Relaxed structures: P63/mmc VP(10-10) on I4/mmm Ca2ZnN2(110)

5 cells of VP(10-10) on 3 of Ca2ZnN2(110), with [1-21-3] along [1-1-1]; the film is strained by +2.6% and −5.0% in the plane and +2.6% along its normal. The learned potential PET-MAD placed the film on the substrate, for up to three pairs of terminations. DFT then relaxed up to 6 Å on each side of the interface, with the rest of the substrate held and the rest of the film rigid, and the same atoms of each slab alone.

The interface (54 Ca, 54 N, 50 P, 50 V and 27 Zn atoms), relaxed in r2SCAN+rVV10:
235
Lattice="2.5196 6.2648 0 -12.598 6.2648 0 0 0 50.4" pbc="T T F"
Zn -7.559 6.262 7.545
Zn -2.519 6.262 7.545
Zn 2.52 6.262 7.545
N -0.001 1.822 7.644
Ca -2.519 2.103 7.638
Ca -5.037 4.162 7.637
Ca 0.003 4.162 7.637
N -7.565 4.436 7.645
N -2.526 4.436 7.645
N -7.56 8.087 7.644
N -2.521 8.087 7.644
Ca -10.077 8.368 7.638
Ca -5.038 8.368 7.638
Ca -7.556 10.427 7.637
N -10.085 10.701 7.645
N -2.52 1.824 10.088
Ca -0.001 2.037 10.114
Ca -7.559 4.228 10.114
Ca -2.52 4.228 10.114
N -5.043 4.439 10.09
N -0.003 4.439 10.09
Zn -10.078 6.264 10.084
Zn -5.038 6.264 10.084
Zn 0.001 6.264 10.084
N -10.079 8.088 10.088
N -5.04 8.088 10.088
Ca -7.559 8.302 10.114
Ca -2.52 8.302 10.114
Ca -10.079 10.493 10.114
N -7.562 10.704 10.09
Zn 0 0 12.609
N 0 1.826 12.609
Ca -2.52 2.039 12.609
Ca -5.039 4.226 12.609
Ca 0 4.226 12.609
N -7.559 4.439 12.609
N -2.52 4.439 12.609
Zn -7.559 6.265 12.609
Zn -2.52 6.265 12.609
N -7.559 8.091 12.609
N -2.52 8.091 12.609
Ca -10.078 8.304 12.609
Ca -5.039 8.304 12.609
Ca -7.559 10.491 12.609
N -10.078 10.703 12.609
N -2.52 1.826 15.128
Ca 0 2.039 15.128
Ca -7.559 4.226 15.128
Ca -2.52 4.226 15.128
N -5.039 4.439 15.128
N 0 4.439 15.128
Zn -10.078 6.265 15.128
Zn -5.039 6.265 15.128
Zn 0 6.265 15.128
N -10.078 8.091 15.128
N -5.039 8.091 15.128
Ca -7.559 8.304 15.128
Ca -2.52 8.304 15.128
Ca -10.078 10.491 15.128
N -7.559 10.703 15.128
Zn 0 0 17.648
N 0 1.826 17.648
Ca -2.52 2.039 17.648
Ca -5.039 4.226 17.648
Ca 0 4.226 17.648
N -7.559 4.439 17.648
N -2.52 4.439 17.648
Zn -7.559 6.265 17.648
Zn -2.52 6.265 17.648
N -7.559 8.091 17.648
N -2.52 8.091 17.648
Ca -10.078 8.304 17.648
Ca -5.039 8.304 17.648
Ca -7.559 10.491 17.648
N -10.078 10.703 17.648
N -2.52 1.826 20.168
Ca 0 2.039 20.168
Ca -7.559 4.226 20.168
Ca -2.52 4.226 20.168
N -5.039 4.439 20.168
N 0 4.439 20.168
Zn -10.078 6.265 20.168
Zn -5.039 6.265 20.168
Zn 0 6.265 20.168
N -10.078 8.091 20.168
N -5.039 8.091 20.168
Ca -7.559 8.304 20.168
Ca -2.52 8.304 20.168
Ca -10.078 10.491 20.168
N -7.559 10.703 20.168
Zn 0 0 22.687
N 0 1.826 22.687
Ca -2.52 2.039 22.687
Ca -5.039 4.226 22.687
Ca 0 4.226 22.687
N -7.559 4.439 22.687
N -2.52 4.439 22.687
Zn -7.559 6.265 22.687
Zn -2.52 6.265 22.687
N -7.559 8.091 22.687
N -2.52 8.091 22.687
Ca -10.078 8.304 22.687
Ca -5.039 8.304 22.687
Ca -7.559 10.491 22.687
N -10.078 10.703 22.687
N -0.012 4.388 25.145
Ca -7.56 8.328 25.136
Ca 0.016 2.022 25.167
Ca -7.558 4.231 25.221
Ca -2.528 4.175 25.195
N -5.087 4.413 25.237
Zn -5.039 6.238 25.196
Zn -0.009 6.215 25.201
Zn -10.063 6.303 25.222
N -10.137 8.131 25.189
N -4.99 8.067 25.188
Ca -10.074 10.555 25.166
N -7.513 10.745 25.203
N -2.491 1.758 25.317
Ca -2.524 8.27 25.256
N -7.533 8.188 27.444
N -2.582 4.244 27.517
N -10.115 10.875 27.547
Ca 0.034 4.322 27.567
Ca -5.191 8.206 27.611
Ca -9.956 8.447 27.605
Ca -4.965 4.234 27.716
Ca -7.623 10.529 27.695
N -7.538 4.41 27.804
N -2.641 8.034 27.844
Ca -2.476 1.998 27.873
Zn -2.439 6.047 27.939
Zn -7.713 6.396 27.878
N 0.206 1.991 28.157
Zn -12.483 6.295 28.294
P -7.523 4.221 29.524
P -9.626 6.464 29.633
P -2.897 8.097 29.562
P 0.683 2.536 29.763
P -0.769 5.829 29.837
V 1.354 4.793 30.627
V -1.252 3.535 30.837
V -3 6.042 30.831
V -7.444 6.268 30.829
V -5.029 8.341 30.803
V -5.581 3.878 30.895
V -9.642 8.573 30.859
V -11.639 6.708 30.975
V -1.003 7.965 31.011
V -6.917 10.67 30.95
P -1.28 1.062 31.468
P -5.242 6.105 31.638
P -7.312 8.495 31.616
P -9.179 10.753 31.624
P -3.37 3.87 31.676
P 0.059 4.213 32.577
P -8.501 5.424 32.714
P -1.968 6.789 32.72
P -10.61 7.838 32.724
P -4.041 9.205 32.708
V -0.173 1.99 33.504
V -2.086 4.556 33.53
V -10.438 10.073 33.529
V -4.388 2.713 33.569
V -6.357 5.134 33.568
V -10.692 5.653 33.554
V 0.194 6.417 33.569
V -4.142 7.015 33.573
V -8.419 7.613 33.578
V -6.192 9.495 33.559
P -2.255 2.352 34.501
P -4.237 4.849 34.5
P 2.297 6.031 34.486
P -6.279 7.315 34.5
P -8.304 9.78 34.498
P 1.03 2.931 35.419
P -7.536 4.184 35.419
P -0.985 5.437 35.419
P -9.552 6.69 35.419
P -3.001 7.943 35.419
V -5.395 3.871 36.35
V 1.156 5.124 36.35
V -7.41 6.377 36.35
V -0.859 7.63 36.35
V -9.426 8.883 36.35
V -1.112 3.245 36.35
V -3.127 5.751 36.35
V -11.694 7.004 36.35
V -5.143 8.257 36.35
V -7.159 10.763 36.35
P -1.238 1.052 37.281
P -3.254 3.558 37.281
P -5.269 6.064 37.281
P -7.285 8.569 37.281
P -9.301 11.075 37.281
P 0.023 4.185 38.193
P -8.544 5.438 38.193
P -1.993 6.691 38.193
P -10.56 7.944 38.193
P -4.009 9.197 38.193
V -0.09 2.003 39.129
V -4.401 2.608 39.13
V -2.106 4.509 39.129
V -6.417 5.114 39.13
V -10.673 5.762 39.129
V 0.134 6.367 39.13
V -4.122 7.015 39.129
V -8.432 7.62 39.13
V -6.138 9.521 39.129
V -10.448 10.126 39.13
P -2.244 2.305 39.985
P -4.26 4.811 39.985
P 2.291 6.064 39.985
P -6.276 7.317 39.985
P -8.291 9.823 39.985
P 1.03 2.933 41.051
P -7.537 4.186 41.051
P -0.986 5.438 41.051
P -9.552 6.691 41.051
P -3.001 7.944 41.051
V -1.174 3.199 41.792
V -5.332 3.919 41.792
V 1.218 5.172 41.792
V -3.189 5.705 41.792
V -7.348 6.425 41.792
V -11.756 6.958 41.792
V -0.797 7.678 41.792
V -5.205 8.211 41.792
V -9.364 8.931 41.792
V -7.221 10.717 41.792
P -1.238 1.054 42.885
P -3.253 3.56 42.885
P -5.269 6.066 42.885
P -7.285 8.572 42.885
P -9.301 11.078 42.885

The strained slab of P63/mmc VP(10-10) alone (50 P and 50 V atoms), relaxed in r2SCAN+rVV10:
100
Lattice="2.5196 6.2648 0 -12.598 6.2648 0 0 0 26.88" pbc="T T F"
P 1.038 2.891 6.906
P -7.528 4.144 6.906
P -0.977 5.397 6.906
P -9.544 6.65 6.906
P -2.993 7.903 6.906
V -1.058 3.239 7.955
V -5.432 3.796 7.955
V 1.119 5.049 7.955
V -3.074 5.745 7.955
V -7.448 6.302 7.955
V -11.641 6.998 7.955
V -0.897 7.555 7.955
V -5.09 8.251 7.955
V -9.463 8.808 7.955
V -7.105 10.757 7.955
P -1.229 1.012 8.751
P -3.245 3.517 8.751
P -5.261 6.023 8.751
P -7.276 8.529 8.751
P -9.292 11.035 8.751
P 0.031 4.144 9.75
P -8.536 5.397 9.75
P -1.985 6.65 9.75
P -10.552 7.903 9.75
P -4.001 9.156 9.75
V -0.106 1.942 10.655
V -4.368 2.587 10.655
V -2.122 4.448 10.655
V -6.384 5.093 10.655
V -10.689 5.701 10.655
V 0.167 6.346 10.655
V -4.138 6.954 10.655
V -8.399 7.598 10.655
V -6.153 9.46 10.655
V -10.415 10.104 10.655
P -2.237 2.264 11.582
P -4.253 4.77 11.582
P 2.298 6.023 11.582
P -6.268 7.276 11.582
P -8.284 9.782 11.582
P 1.038 2.89 12.511
P -7.528 4.143 12.511
P -0.977 5.396 12.511
P -9.544 6.649 12.511
P -2.993 7.902 12.511
V -1.103 3.205 13.442
V -5.387 3.831 13.442
V 1.164 5.084 13.442
V -3.119 5.711 13.442
V -7.402 6.337 13.442
V -11.686 6.964 13.442
V -0.851 7.59 13.442
V -5.135 8.217 13.442
V -9.418 8.843 13.442
V -7.15 10.723 13.442
P -1.23 1.011 14.373
P -3.246 3.517 14.373
P -5.261 6.023 14.373
P -7.277 8.529 14.373
P -9.293 11.035 14.373
P 0.031 4.144 15.285
P -8.536 5.397 15.285
P -1.985 6.651 15.285
P -10.552 7.904 15.285
P -4.001 9.156 15.285
V -0.082 1.963 16.221
V -4.393 2.567 16.221
V -2.098 4.468 16.221
V -6.409 5.073 16.221
V -10.665 5.721 16.221
V 0.142 6.326 16.221
V -4.114 6.974 16.221
V -8.424 7.579 16.221
V -6.129 9.48 16.221
V -10.44 10.085 16.221
P -2.236 2.265 17.077
P -4.252 4.771 17.077
P 2.299 6.024 17.077
P -6.268 7.277 17.077
P -8.283 9.783 17.077
P 1.038 2.892 18.143
P -7.528 4.145 18.143
P -0.977 5.398 18.143
P -9.544 6.651 18.143
P -2.993 7.904 18.143
V -1.166 3.159 18.884
V -5.324 3.878 18.884
V 1.227 5.131 18.884
V -3.181 5.664 18.884
V -7.34 6.384 18.884
V -11.748 6.917 18.884
V -0.789 7.637 18.884
V -5.197 8.17 18.884
V -9.356 8.89 18.884
V -7.213 10.676 18.884
P -1.23 1.013 19.977
P -3.245 3.519 19.977
P -5.261 6.025 19.977
P -7.277 8.531 19.977
P -9.292 11.037 19.977
